Relaxed surfaces of W2Ti9O24 (P21)

Miller indices refer to the conventional cell with roughly a = 29.6 Å, b = 4.7 Å, c = 5.4 Å, beta = 94.7°. A slab's termination, or an adsorbate's site, needn't be the most stable one. Unless it was free, the lattice is the bulk crystal's, which may come from another functional.

A (100) slab with H added as an adsorbate (HO96Ti36W8, net moment 1 μB), relaxed in r2SCAN+U with the first 42 atoms held:
141
Lattice="4.6816 5.4334 0 -4.6816 5.4334 0 0 0 44.2796" pbc="T T F"
O -2.034 7.056 6.192
O 2.648 7.057 6.193
O 0.231 0.535 7.335
O -0.114 3.258 7.275
O 0.231 5.969 7.334
O -0.113 8.691 7.275
W -1.171 1.809 7.644
W -1.171 7.243 7.644
Ti -3.567 4.563 8.012
Ti 1.114 4.564 8.012
O 2.152 2.851 8.642
O -2.005 5.577 8.62
O 2.677 5.577 8.62
O 2.153 8.284 8.642
O -0.277 1.729 9.701
O 0.387 4.436 9.689
O -0.277 7.163 9.701
O 0.387 9.87 9.689
Ti 1.154 2.821 10.403
Ti -1.112 5.571 10.422
Ti 3.57 5.571 10.422
Ti 1.154 8.254 10.403
O -1.984 3.966 11.13
O 2.698 3.966 11.13
O -2.585 6.676 11.137
O 2.097 6.676 11.137
O 0.352 2.792 12.145
O -0.242 5.513 12.143
O 4.44 5.513 12.143
O 0.352 8.226 12.145
Ti -1.157 3.932 12.86
Ti -3.442 6.641 12.879
Ti 1.239 6.641 12.879
Ti -1.157 9.365 12.86
O -1.997 2.347 13.613
O -2.577 5.064 13.613
O 2.105 5.064 13.613
O -1.997 7.78 13.613
O 0.344 1.172 14.619
O -0.236 3.888 14.618
O 0.344 6.605 14.619
O -0.236 9.321 14.618
Ti -1.1 2.309 15.351
Ti -3.495 5.019 15.375
Ti 1.185 5.018 15.374
Ti -1.1 7.744 15.351
O -2.581 3.439 16.089
O 2.1 3.439 16.09
O -1.988 6.159 16.087
O 2.694 6.16 16.087
O -0.243 2.275 17.097
O 0.356 4.984 17.104
O -0.242 7.707 17.097
O 0.356 10.418 17.104
Ti 1.231 3.378 17.813
Ti -1.183 6.132 17.831
Ti 3.505 6.131 17.828
Ti 1.232 8.806 17.812
O -1.954 4.515 18.545
O 2.728 4.515 18.543
O -2.615 7.222 18.53
O 2.067 7.222 18.531
O -0.224 0.731 19.598
O 0.347 3.372 19.596
O -0.224 6.164 19.599
O 0.347 8.805 19.594
Ti -1.137 4.347 20.31
Ti 3.545 4.346 20.303
W 1.179 1.687 20.506
W 1.179 7.119 20.505
O -2.084 2.904 20.816
O -2.555 5.662 20.822
O 2.126 5.66 20.82
O -2.082 8.338 20.813
O 0.448 1.952 22.12
O 0.445 7.381 22.119
O -0.444 10.126 22.142
O -0.454 4.687 22.152
O 2.549 6.413 23.443
O -2.613 3.735 23.454
O 2.077 3.743 23.453
O -2.135 6.41 23.452
W 3.497 4.954 23.749
W -1.196 4.945 23.764
Ti 1.128 2.3 23.971
Ti 1.126 7.72 23.967
O 0.212 0.475 24.667
O -0.355 3.272 24.672
O 0.214 5.91 24.677
O -0.361 8.705 24.673
O -2.079 4.853 25.736
O 2.602 4.857 25.741
O 1.934 7.549 25.725
O -2.74 7.558 25.726
Ti -3.522 5.943 26.429
Ti 1.165 5.932 26.424
Ti -1.241 3.285 26.486
Ti -1.224 8.739 26.458
O -0.365 1.655 27.159
O 0.227 4.37 27.188
O -0.369 7.089 27.166
O 0.231 9.795 27.16
O -2.114 3.204 28.169
O 2.571 3.201 28.19
O -2.695 5.916 28.179
O 1.963 5.915 28.196
Ti -1.203 7.032 28.831
Ti -1.211 1.587 28.875
Ti 1.105 4.337 28.959
Ti -3.582 4.354 28.971
O 4.34 5.477 29.586
O 0.22 2.748 29.672
O -0.382 5.468 29.673
O 0.211 8.171 29.671
O 2.542 7.076 30.629
O -2.728 4.284 30.67
O 1.953 4.288 30.683
O -2.148 7.015 30.654
Ti 1.142 8.053 31.343
Ti 1.111 2.625 31.373
Ti -1.245 5.542 31.413
Ti 3.426 5.461 31.393
O 0.207 1.151 32.14
O -0.403 3.835 32.142
O 0.167 6.566 32.135
O -0.327 9.234 32.126
O 2.02 2.657 33.179
O -2.233 5.375 33.152
O 2.446 5.359 33.262
O 1.918 8.065 33.299
Ti -1.158 3.777 33.75
Ti -1.145 9.209 33.679
W -3.621 6.499 34.15
W 1.192 6.445 34.211
O -0.262 2.331 34.521
O 0.021 5.07 34.567
O 0.077 10.455 34.551
O -0.368 7.715 34.707
H -1.083 7.222 35.196
O -2.594 6.656 35.532
O 1.994 6.579 35.695

A (100) slab with H added as an adsorbate (HO96Ti36W8, net moment 1 μB), relaxed in r2SCAN+U with the first 42 atoms held:
141
Lattice="4.6816 5.4334 0 -4.6816 5.4334 0 0 0 44.2796" pbc="T T F"
O -2.658 6.643 6.192
O 2.024 6.643 6.193
O -0.243 2.297 7.329
O 0.104 5.009 7.275
O -0.243 7.731 7.329
O 0.104 10.442 7.275
W -3.527 6.463 7.641
W 1.154 6.463 7.641
Ti -1.122 3.706 8.017
Ti -1.122 9.141 8.017
O 1.994 2.689 8.618
O -2.163 5.417 8.643
O 2.519 5.417 8.643
O 1.994 8.123 8.619
O 0.264 1.106 9.702
O -0.401 3.835 9.688
O 0.264 6.539 9.702
O -0.401 9.268 9.688
Ti 1.127 2.687 10.429
Ti -1.169 5.451 10.39
Ti 3.512 5.451 10.39
Ti 1.127 8.12 10.429
O -2.712 4.305 11.131
O 1.969 4.305 11.131
O -2.107 7.026 11.136
O 2.574 7.026 11.136
O 0.234 2.753 12.146
O -0.366 5.472 12.148
O 4.316 5.472 12.148
O 0.234 8.186 12.146
Ti -1.213 1.62 12.9
Ti -3.554 4.348 12.854
Ti 1.128 4.348 12.854
Ti -1.213 7.053 12.9
O -2.106 3.215 13.608
O 2.575 3.215 13.608
O -2.706 5.93 13.606
O 1.975 5.93 13.606
O -0.372 1.663 14.623
O 0.233 4.375 14.618
O -0.372 7.096 14.623
O 0.233 9.808 14.618
Ti -1.22 3.281 15.328
Ti -1.22 8.713 15.328
Ti -3.52 5.944 15.364
Ti 1.166 5.947 15.365
O -2.077 4.861 16.052
O 2.605 4.86 16.051
O -2.74 7.565 16.066
O 1.942 7.565 16.067
O 0.214 0.486 17.12
O -0.356 3.279 17.116
O 0.215 5.92 17.12
O -0.355 8.712 17.118
Ti 1.131 2.3 17.821
Ti 1.131 7.733 17.83
W -1.193 4.96 18.026
W 3.489 4.958 18.03
O -2.607 3.746 18.338
O 2.073 3.745 18.338
O -2.134 6.422 18.343
O 2.547 6.42 18.343
O -0.45 4.699 19.637
O -0.453 10.13 19.64
O 0.442 1.957 19.666
O 0.452 7.394 19.676
O -2.075 2.904 20.972
O -2.56 5.659 20.96
O 2.123 5.661 20.966
O -2.081 8.335 20.972
W 1.177 1.687 21.277
W 1.183 7.122 21.293
Ti -1.143 4.355 21.472
Ti 3.538 4.352 21.484
O -0.222 0.739 22.186
O 0.35 3.379 22.187
O -0.224 6.174 22.188
O 0.351 8.816 22.191
O -1.95 4.523 23.241
O 2.73 4.52 23.242
O -2.616 7.224 23.253
O 2.068 7.23 23.256
Ti 1.205 3.361 23.956
Ti -1.187 6.134 23.962
Ti 3.514 6.125 23.971
Ti 1.223 8.814 23.967
O -0.241 2.284 24.688
O 0.359 4.992 24.673
O -0.242 7.719 24.687
O 0.362 10.428 24.682
O -2.576 3.442 25.697
O 2.101 3.444 25.692
O -1.979 6.168 25.699
O 2.694 6.162 25.701
Ti -3.469 5.015 26.433
Ti 1.185 5.006 26.383
Ti -1.108 7.779 26.43
Ti -1.129 2.327 26.459
O 0.35 1.18 27.165
O -0.228 3.894 27.161
O 0.349 6.609 27.162
O -0.225 9.328 27.164
O -1.993 2.348 28.178
O -2.57 5.078 28.171
O 2.116 5.073 28.165
O -1.987 7.8 28.171
Ti 1.199 6.606 28.858
Ti -3.447 6.653 28.871
Ti -1.162 9.393 28.944
Ti -1.085 3.92 28.975
O 0.361 2.797 29.64
O -0.22 5.513 29.649
O 0.357 8.222 29.641
O 4.461 5.528 29.663
O 2.704 3.989 30.638
O -2.54 6.691 30.638
O -1.985 3.971 30.668
O 2.118 6.678 30.667
Ti 1.145 8.172 31.33
Ti 1.307 2.795 31.418
Ti -1.184 5.557 31.438
Ti 3.6 5.679 31.383
O -0.172 1.691 32.104
O 0.387 4.454 32.099
O -0.211 7.127 32.109
O 0.335 9.826 32.089
O 2.187 2.895 33.101
O -2.02 5.582 33.161
O 2.177 8.324 33.179
O 2.777 5.629 33.258
Ti -3.639 4.438 33.748
Ti 1.128 4.553 33.757
W -1.151 7.18 34.149
W -1.229 1.855 34.171
O -0.074 3.222 34.527
O 0.28 5.928 34.506
O -0.094 8.733 34.541
O 0.332 0.589 34.684
H -3.626 6.517 35.161
O -2.153 7.052 35.542
O 2.643 7.163 35.65

A (100) slab with H added as an adsorbate (HO96Ti36W8, net moment 1 μB), relaxed in r2SCAN+U with the first 42 atoms held:
141
Lattice="4.6816 5.4334 0 -4.6816 5.4334 0 0 0 44.2796" pbc="T T F"
O -2.658 6.643 6.192
O 2.024 6.643 6.193
O -0.243 2.297 7.329
O 0.104 5.009 7.275
O -0.243 7.731 7.329
O 0.104 10.442 7.275
W -3.527 6.463 7.641
W 1.154 6.463 7.641
Ti -1.122 3.706 8.017
Ti -1.122 9.141 8.017
O 1.994 2.689 8.618
O -2.163 5.417 8.643
O 2.519 5.417 8.643
O 1.994 8.123 8.619
O 0.264 1.106 9.702
O -0.401 3.835 9.688
O 0.264 6.539 9.702
O -0.401 9.268 9.688
Ti 1.127 2.687 10.429
Ti -1.169 5.451 10.39
Ti 3.512 5.451 10.39
Ti 1.127 8.12 10.429
O -2.712 4.305 11.131
O 1.969 4.305 11.131
O -2.107 7.026 11.136
O 2.574 7.026 11.136
O 0.234 2.753 12.146
O -0.366 5.472 12.148
O 4.316 5.472 12.148
O 0.234 8.186 12.146
Ti -1.213 1.62 12.9
Ti -3.554 4.348 12.854
Ti 1.128 4.348 12.854
Ti -1.213 7.053 12.9
O -2.106 3.215 13.608
O 2.575 3.215 13.608
O -2.706 5.93 13.606
O 1.975 5.93 13.606
O -0.372 1.663 14.623
O 0.233 4.375 14.618
O -0.372 7.096 14.623
O 0.233 9.808 14.618
Ti -1.221 3.282 15.328
Ti -1.217 8.716 15.327
Ti -3.519 5.95 15.363
Ti 1.164 5.951 15.364
O -2.077 4.865 16.051
O 2.606 4.863 16.05
O -2.742 7.568 16.064
O 1.94 7.568 16.067
O 0.214 0.489 17.116
O -0.359 3.282 17.115
O 0.215 5.924 17.118
O -0.358 8.712 17.117
Ti 1.127 2.304 17.821
Ti 1.128 7.735 17.836
W -1.197 4.965 18.02
W 3.485 4.962 18.022
O -2.611 3.755 18.337
O 2.068 3.754 18.336
O -2.133 6.43 18.337
O 2.55 6.428 18.338
O -0.45 4.706 19.632
O -0.452 10.134 19.632
O 0.44 1.963 19.659
O 0.458 7.403 19.678
O -2.075 2.924 20.973
O -2.555 5.672 20.95
O 2.131 5.673 20.959
O -2.086 8.348 20.966
W 1.177 1.694 21.272
W 1.19 7.128 21.298
Ti -1.136 4.368 21.461
Ti 3.552 4.354 21.469
O -0.22 0.745 22.177
O 0.351 3.388 22.182
O -0.222 6.178 22.183
O 0.348 8.825 22.189
O -1.95 4.537 23.237
O 2.724 4.524 23.237
O -2.617 7.235 23.247
O 2.067 7.24 23.249
Ti 1.226 3.385 23.933
Ti -1.185 6.148 23.961
Ti 3.524 6.127 23.97
Ti 1.243 8.843 23.969
O -0.241 2.294 24.679
O 0.361 5.002 24.667
O -0.244 7.732 24.687
O 0.359 10.437 24.671
O -2.576 3.452 25.691
O 2.1 3.455 25.688
O -1.975 6.183 25.695
O 2.694 6.171 25.693
Ti -1.099 2.325 26.431
Ti 1.173 5.012 26.376
Ti -1.11 7.805 26.407
Ti -3.457 5.027 26.455
O 0.348 1.192 27.149
O -0.232 3.913 27.144
O 0.351 6.623 27.156
O -0.227 9.343 27.168
O -2.001 2.359 28.169
O -2.569 5.085 28.157
O 2.11 5.085 28.166
O -1.979 7.817 28.173
Ti 1.223 6.652 28.816
Ti -3.436 6.694 28.891
Ti -1.173 9.405 28.938
Ti -1.086 3.926 28.969
O 0.342 2.807 29.581
O 0.369 8.243 29.644
O -0.211 5.53 29.655
O 4.456 5.55 29.661
O -2.528 6.64 30.603
O -1.963 3.983 30.675
O 2.73 4.009 30.656
O 2.123 6.697 30.666
Ti 1.174 8.191 31.31
Ti 1.287 2.829 31.418
Ti -1.154 5.631 31.367
Ti 3.603 5.702 31.355
O -0.184 1.697 32.126
O 0.372 4.51 32.13
O -0.199 7.178 32.115
O 0.377 9.872 32.098
O -2.482 2.933 33.192
O 2.284 2.919 33.223
O -2.022 5.647 33.191
O 2.778 5.647 33.27
Ti -3.515 4.535 33.674
Ti 1.154 4.514 33.721
W -1.209 1.851 34.161
W -1.041 7.273 34.185
O -0.059 3.231 34.525
O 0.274 5.983 34.491
O -0.026 8.741 34.586
O 0.372 0.603 34.683
H -3.6 6.55 35.15
O -2.042 7.072 35.575
O 2.663 7.147 35.642

A (100) slab with H added as an adsorbate (HO96Ti36W8, net moment 1 μB), relaxed in r2SCAN+U with the first 42 atoms held:
141
Lattice="4.6816 5.4334 0 -4.6816 5.4334 0 0 0 44.2796" pbc="T T F"
O -2.658 6.643 6.192
O 2.024 6.643 6.193
O -0.243 2.297 7.329
O 0.104 5.009 7.275
O -0.243 7.731 7.329
O 0.104 10.442 7.275
W -3.527 6.463 7.641
W 1.154 6.463 7.641
Ti -1.122 3.706 8.017
Ti -1.122 9.141 8.017
O 1.994 2.689 8.618
O -2.163 5.417 8.643
O 2.519 5.417 8.643
O 1.994 8.123 8.619
O 0.264 1.106 9.702
O -0.401 3.835 9.688
O 0.264 6.539 9.702
O -0.401 9.268 9.688
Ti 1.127 2.687 10.429
Ti -1.169 5.451 10.39
Ti 3.512 5.451 10.39
Ti 1.127 8.12 10.429
O -2.712 4.305 11.131
O 1.969 4.305 11.131
O -2.107 7.026 11.136
O 2.574 7.026 11.136
O 0.234 2.753 12.146
O -0.366 5.472 12.148
O 4.316 5.472 12.148
O 0.234 8.186 12.146
Ti -1.213 1.62 12.9
Ti -3.554 4.348 12.854
Ti 1.128 4.348 12.854
Ti -1.213 7.053 12.9
O -2.106 3.215 13.608
O 2.575 3.215 13.608
O -2.706 5.93 13.606
O 1.975 5.93 13.606
O -0.372 1.663 14.623
O 0.233 4.375 14.618
O -0.372 7.096 14.623
O 0.233 9.808 14.618
Ti -1.22 3.283 15.327
Ti -1.218 8.717 15.327
Ti -3.52 5.949 15.362
Ti 1.165 5.951 15.363
O -2.077 4.863 16.052
O 2.605 4.862 16.051
O -2.741 7.566 16.064
O 1.941 7.567 16.067
O 0.214 0.487 17.118
O -0.358 3.28 17.115
O 0.214 5.921 17.119
O -0.357 8.711 17.117
Ti 1.129 2.301 17.818
Ti 1.129 7.733 17.833
W -1.194 4.962 18.022
W 3.487 4.959 18.025
O 2.069 3.749 18.335
O -2.611 3.75 18.337
O -2.133 6.426 18.341
O 2.548 6.424 18.342
O -0.452 4.7 19.634
O -0.455 10.128 19.636
O 0.438 1.956 19.66
O 0.453 7.395 19.677
O -2.079 2.912 20.973
O -2.561 5.661 20.954
O 2.126 5.665 20.968
O -2.089 8.337 20.969
W 1.174 1.685 21.268
W 1.182 7.121 21.296
Ti 3.546 4.346 21.478
Ti -1.144 4.356 21.468
O -0.224 0.736 22.183
O 0.346 3.378 22.186
O -0.227 6.171 22.189
O 0.345 8.815 22.193
O -1.952 4.527 23.241
O 2.724 4.518 23.24
O -2.619 7.225 23.251
O 2.067 7.23 23.255
Ti 1.215 3.366 23.939
Ti -1.187 6.141 23.961
Ti 3.507 6.133 23.962
Ti 1.232 8.835 23.984
O -0.241 2.28 24.687
O 0.357 4.988 24.674
O -0.243 7.717 24.692
O 0.358 10.424 24.684
O -2.575 3.444 25.699
O 2.101 3.446 25.69
O -1.981 6.174 25.7
O 2.691 6.162 25.699
Ti 1.18 5.003 26.371
Ti -1.113 7.79 26.42
Ti -1.105 2.311 26.451
Ti -3.467 5.027 26.453
O 0.346 1.178 27.171
O -0.228 3.892 27.162
O 0.346 6.607 27.159
O -0.228 9.328 27.175
O -2.001 2.348 28.177
O -2.566 5.076 28.173
O 2.111 5.074 28.169
O -1.986 7.803 28.176
Ti 1.201 6.615 28.829
Ti -3.424 6.659 28.921
Ti -1.177 9.387 28.945
Ti -1.088 3.906 28.968
O 0.355 2.792 29.635
O -0.224 5.515 29.649
O 4.461 5.523 29.671
O 0.354 8.218 29.65
O -2.538 6.68 30.641
O -1.989 3.97 30.669
O 2.711 3.997 30.655
O 2.124 6.681 30.662
Ti 1.164 8.17 31.312
Ti -1.137 5.566 31.411
Ti 3.589 5.683 31.365
Ti 1.27 2.837 31.465
O -0.185 1.683 32.125
O 0.354 4.427 32.068
O -0.184 7.124 32.125
O 0.359 9.84 32.097
O 2.253 2.818 33.098
O -2.027 5.588 33.183
O 2.178 8.332 33.203
O 2.778 5.616 33.26
Ti -3.558 4.492 33.688
Ti 1.189 4.469 33.79
W -1.226 1.826 34.172
W -1.06 7.211 34.18
O -0.077 3.188 34.55
O 0.212 5.974 34.539
O -0.093 8.731 34.555
O 0.357 0.573 34.677
H -3.604 6.517 35.149
O -2.13 7.071 35.535
O 2.634 7.098 35.646

A (100) slab with H added as an adsorbate (HO96Ti36W8, net moment 1 μB), relaxed in r2SCAN+U with the first 42 atoms held:
141
Lattice="4.6816 5.4334 0 -4.6816 5.4334 0 0 0 44.2796" pbc="T T F"
O -2.658 6.643 6.192
O 2.024 6.643 6.193
O -0.243 2.297 7.329
O 0.104 5.009 7.275
O -0.243 7.731 7.329
O 0.104 10.442 7.275
W -3.527 6.463 7.641
W 1.154 6.463 7.641
Ti -1.122 3.706 8.017
Ti -1.122 9.141 8.017
O 1.994 2.689 8.618
O -2.163 5.417 8.643
O 2.519 5.417 8.643
O 1.994 8.123 8.619
O 0.264 1.106 9.702
O -0.401 3.835 9.688
O 0.264 6.539 9.702
O -0.401 9.268 9.688
Ti 1.127 2.687 10.429
Ti -1.169 5.451 10.39
Ti 3.512 5.451 10.39
Ti 1.127 8.12 10.429
O -2.712 4.305 11.131
O 1.969 4.305 11.131
O -2.107 7.026 11.136
O 2.574 7.026 11.136
O 0.234 2.753 12.146
O -0.366 5.472 12.148
O 4.316 5.472 12.148
O 0.234 8.186 12.146
Ti -1.213 1.62 12.9
Ti -3.554 4.348 12.854
Ti 1.128 4.348 12.854
Ti -1.213 7.053 12.9
O -2.106 3.215 13.608
O 2.575 3.215 13.608
O -2.706 5.93 13.606
O 1.975 5.93 13.606
O -0.372 1.663 14.623
O 0.233 4.375 14.618
O -0.372 7.096 14.623
O 0.233 9.808 14.618
Ti -1.22 3.28 15.327
Ti -1.219 8.711 15.328
Ti -3.52 5.944 15.363
Ti 1.167 5.945 15.364
O -2.077 4.863 16.053
O 2.604 4.861 16.051
O -2.74 7.566 16.064
O 1.942 7.566 16.066
O 0.214 0.487 17.119
O -0.357 3.28 17.115
O 0.214 5.921 17.119
O -0.357 8.712 17.118
Ti 1.129 2.303 17.82
Ti 1.13 7.734 17.827
W -1.195 4.962 18.022
W 3.489 4.96 18.029
O -2.61 3.749 18.337
O 2.07 3.748 18.337
O -2.133 6.425 18.342
O 2.548 6.423 18.344
O -0.452 4.697 19.635
O -0.456 10.129 19.639
O 0.44 1.955 19.662
O 0.448 7.393 19.673
O -2.08 2.911 20.975
O -2.558 5.662 20.958
O 2.124 5.666 20.966
O -2.086 8.339 20.974
W 1.175 1.687 21.273
W 1.181 7.125 21.288
Ti -1.139 4.359 21.468
Ti 3.537 4.353 21.489
O -0.221 0.739 22.186
O 0.348 3.379 22.187
O -0.225 6.171 22.189
O 0.348 8.814 22.196
O -1.952 4.524 23.242
O 2.729 4.521 23.243
O -2.615 7.223 23.253
O 2.067 7.23 23.258
Ti 1.211 3.356 23.952
Ti -1.181 6.138 23.962
Ti 3.511 6.135 23.976
Ti 1.239 8.818 23.966
O -0.237 2.28 24.689
O 0.358 4.989 24.677
O -0.241 7.716 24.691
O 0.362 10.425 24.69
O -2.575 3.445 25.701
O 2.109 3.443 25.69
O -1.981 6.169 25.703
O 2.695 6.162 25.7
Ti -3.473 5.016 26.421
Ti 1.181 4.999 26.376
Ti -1.102 7.782 26.423
Ti -1.12 2.322 26.473
O 0.347 1.177 27.171
O -0.22 3.885 27.162
O 0.352 6.607 27.153
O -0.221 9.325 27.179
O -1.99 2.349 28.183
O -2.571 5.078 28.181
O 2.127 5.071 28.166
O -1.987 7.8 28.178
Ti 1.171 6.586 28.852
Ti -3.435 6.65 28.878
Ti -1.174 9.393 28.943
Ti -1.129 3.918 28.979
O -0.199 5.502 29.611
O 0.369 2.803 29.674
O 4.451 5.534 29.677
O 0.349 8.215 29.657
O -2.565 6.702 30.64
O -1.987 3.956 30.659
O 2.72 3.995 30.673
O 2.113 6.676 30.687
Ti 1.155 8.183 31.322
Ti 1.294 2.749 31.385
Ti -1.114 5.571 31.43
Ti 3.582 5.682 31.372
O -0.176 1.689 32.141
O 0.375 9.869 32.105
O 0.422 4.426 32.157
O -0.185 7.168 32.166
O -2.477 2.933 33.208
O 2.24 2.897 33.173
O -2.054 5.642 33.267
O 2.773 5.637 33.29
Ti -3.536 4.53 33.699
Ti 1.152 4.492 33.761
W -1.227 1.848 34.183
W -1.065 7.233 34.194
O 0.256 5.953 34.527
O -0.054 3.209 34.559
O -0.068 8.716 34.571
O 0.341 0.584 34.722
H -3.631 6.526 35.197
O -2.077 7.107 35.588
O 2.634 7.159 35.658

A (100) slab with H added as an adsorbate (HO96Ti36W8, net moment 1 μB), relaxed in r2SCAN+U with the first 42 atoms held:
141
Lattice="4.6816 5.4334 0 -4.6816 5.4334 0 0 0 44.2796" pbc="T T F"
O -2.034 7.056 6.192
O 2.648 7.057 6.193
O 0.231 0.535 7.335
O -0.114 3.258 7.275
O 0.231 5.969 7.334
O -0.113 8.691 7.275
W -1.171 1.809 7.644
W -1.171 7.243 7.644
Ti -3.567 4.563 8.012
Ti 1.114 4.564 8.012
O 2.152 2.851 8.642
O -2.005 5.577 8.62
O 2.677 5.577 8.62
O 2.153 8.284 8.642
O -0.277 1.729 9.701
O 0.387 4.436 9.689
O -0.277 7.163 9.701
O 0.387 9.87 9.689
Ti 1.154 2.821 10.403
Ti -1.112 5.571 10.422
Ti 3.57 5.571 10.422
Ti 1.154 8.254 10.403
O -1.984 3.966 11.13
O 2.698 3.966 11.13
O -2.585 6.676 11.137
O 2.097 6.676 11.137
O 0.352 2.792 12.145
O -0.242 5.513 12.143
O 4.44 5.513 12.143
O 0.352 8.226 12.145
Ti -1.157 3.932 12.86
Ti -3.442 6.641 12.879
Ti 1.239 6.641 12.879
Ti -1.157 9.365 12.86
O -1.997 2.347 13.613
O -2.577 5.064 13.613
O 2.105 5.064 13.613
O -1.997 7.78 13.613
O 0.344 1.172 14.619
O -0.236 3.888 14.618
O 0.344 6.605 14.619
O -0.236 9.321 14.618
Ti -1.101 2.311 15.353
Ti -3.497 5.02 15.373
Ti 1.184 5.02 15.374
Ti -1.102 7.745 15.351
O -2.583 3.44 16.089
O 2.1 3.439 16.089
O -1.988 6.159 16.086
O 2.693 6.16 16.088
O -0.244 2.276 17.095
O 0.356 4.986 17.102
O -0.244 7.709 17.095
O 0.356 10.419 17.102
Ti 1.23 3.38 17.811
Ti -1.187 6.134 17.828
Ti 3.497 6.132 17.83
Ti 1.227 8.812 17.81
O -1.955 4.516 18.542
O 2.726 4.516 18.544
O -2.617 7.223 18.529
O 2.063 7.223 18.531
O -0.228 0.736 19.598
O 0.345 3.375 19.592
O -0.227 6.17 19.596
O 0.345 8.81 19.592
Ti -1.137 4.345 20.302
Ti 3.547 4.345 20.31
W 1.176 1.685 20.505
W 1.178 7.118 20.501
O -2.085 2.906 20.809
O -2.558 5.661 20.819
O 2.122 5.662 20.82
O -2.085 8.339 20.809
O 0.446 1.953 22.118
O -0.446 4.692 22.14
O 0.443 7.39 22.116
O -0.453 10.126 22.147
O -2.131 6.417 23.439
O 2.544 6.418 23.444
O -2.608 3.743 23.452
O 2.073 3.74 23.46
W -1.19 4.955 23.746
W 3.493 4.964 23.759
Ti 1.136 2.294 23.97
Ti 1.116 7.733 23.961
O 0.211 0.473 24.669
O -0.361 3.274 24.671
O 0.211 5.909 24.667
O -0.36 8.704 24.672
O -2.079 4.86 25.733
O 2.598 4.861 25.736
O -2.747 7.556 25.723
O 1.935 7.561 25.72
Ti -1.229 3.311 26.44
Ti 1.165 5.948 26.425
Ti -3.507 5.94 26.453
Ti -1.231 8.737 26.469
O -0.374 1.658 27.157
O 0.219 4.372 27.17
O -0.374 7.092 27.16
O 0.221 9.804 27.171
O -2.114 3.204 28.173
O 2.562 3.208 28.176
O -2.714 5.919 28.184
O 1.968 5.925 28.182
Ti -1.208 1.62 28.82
Ti -1.183 7.057 28.863
Ti -3.572 4.314 28.974
Ti 1.089 4.342 28.959
O 4.296 5.475 29.648
O 0.21 2.751 29.656
O -0.375 5.478 29.658
O 0.216 8.184 29.654
O -2.143 7.029 30.645
O -2.719 4.288 30.658
O 1.961 4.297 30.654
O 2.537 7.025 30.652
Ti 1.123 2.659 31.383
Ti 3.433 5.537 31.351
Ti -1.222 5.558 31.436
Ti 1.177 8.115 31.448
O 0.18 1.139 32.087
O -0.355 3.879 32.113
O 0.169 6.611 32.133
O -0.385 9.291 32.076
O -2.212 5.409 33.121
O 2.002 2.639 33.162
O 2.509 5.338 33.175
O 1.938 8.139 33.201
Ti -1.164 9.229 33.665
Ti -1.061 3.814 33.787
W -3.605 6.468 34.146
W 1.192 6.515 34.227
O -0.268 2.257 34.479
O 0.118 10.392 34.515
O 0.035 4.988 34.574
O -0.417 7.708 34.712
H -1.112 7.203 35.205
O -2.63 6.621 35.558
O 2.059 6.655 35.667
